Relaxed crystal structures

Na2(OH)Br (P21/m), relaxed in r2SCAN+rVV10:
{"group": "P2_1/m", "cell": {"a": 6.155, "b": 3.729, "c": 7.407, "beta": 107.47}, "sites": [["Na", "2e", 0.1923, 0.25, 0.4676], ["Na", "2e", 0.1936, 0.25, 0.875], ["O", "2e", 0.8168, 0.25, 0.3281], ["H", "2e", 0.6525, 0.25, 0.2868], ["Br", "2e", 0.6885, 0.25, 0.8003]]}

Na2O (Fm-3m), relaxed in r2SCAN+rVV10:
{"group": "Fm-3m", "cell": {"a": 5.478}, "sites": [["O", "4a", 0, 0, 0], ["Na", "8c", 0.25, 0.25, 0.25]]}

NaH (F-43m), relaxed in r2SCAN+rVV10:
{"group": "F-43m", "cell": {"a": 5.174}, "sites": [["Na", "4a", 0, 0, 0], ["H", "4c", 0.25, 0.25, 0.25]]}

Na3H2(OH) (Cm), relaxed in r2SCAN:
{"group": "Im", "cell": {"a": 4.961, "b": 3.454, "c": 10.114, "beta": 94.83}, "sites": [["Na", "2a", 0.51, 0, 0.99], ["Na", "2a", 0.4755, 0, 0.3467], ["Na", "2a", 0.4286, 0, 0.671], ["O", "2a", -0.0271, 0, 0.0066], ["H", "2a", 0.1215, 0, 0.0742], ["H", "2a", -0.0268, 0, 0.3316], ["H", "2a", -0.0506, 0, 0.6644]]}

Na3HO (Pm-3m), relaxed in r2SCAN:
{"group": "Pm-3m", "cell": {"a": 4.424}, "sites": [["H", "1a", 0, 0, 0], ["O", "1b", 0.5, 0.5, 0.5], ["Na", "3c", 0, 0.5, 0.5]]}

Na2H(OH) (P21/m), relaxed in r2SCAN:
{"group": "P2_1/m", "cell": {"a": 5.04, "b": 3.452, "c": 6.662, "beta": 84.92}, "sites": [["Na", "2e", 0.8208, 0.25, 0.1475], ["Na", "2e", 0.7278, 0.25, 0.6421], ["O", "2e", 0.2755, 0.25, 0.108], ["H", "2e", 0.4155, 0.25, -0.0001], ["H", "2e", 0.2346, 0.25, 0.6193]]}

Na2H(OH) (P21/m), relaxed in r2SCAN+rVV10:
{"group": "P2_1/m", "cell": {"a": 3.279, "b": 4.728, "c": 7.445, "beta": 94.59}, "sites": [["Na", "2e", 0.8683, 0.25, 0.3416], ["Na", "2e", 0.252, 0.75, 0.1136], ["O", "2e", 0.8132, 0.75, 0.3561], ["H", "2e", 0.5426, 0.75, 0.3984], ["H", "2e", 0.2928, 0.25, 0.1182]]}

Na2H(OH) (Pmmn), relaxed in r2SCAN+rVV10:
{"group": "Pmmn", "origin": 2, "cell": {"a": 4.675, "b": 3.844, "c": 6.475}, "sites": [["Na", "2b", 0.25, 0.75, 0.8425], ["Na", "2b", 0.25, 0.75, 0.3424], ["O", "2a", 0.25, 0.25, 0.127], ["H", "2a", 0.25, 0.25, 0.9783], ["H", "2a", 0.25, 0.25, 0.6362]]}

Na2H(OH) (P21/m), relaxed in r2SCAN+rVV10:
{"group": "P2_1/m", "cell": {"a": 3.276, "b": 4.726, "c": 7.897, "beta": 70.01}, "sites": [["Na", "2e", 0.5261, 0.25, 0.3419], ["Na", "2e", 0.138, 0.75, 0.1135], ["O", "2e", 0.454, 0.75, 0.3565], ["H", "2e", 0.1406, 0.75, 0.3983], ["H", "2e", 0.1745, 0.25, 0.1182]]}
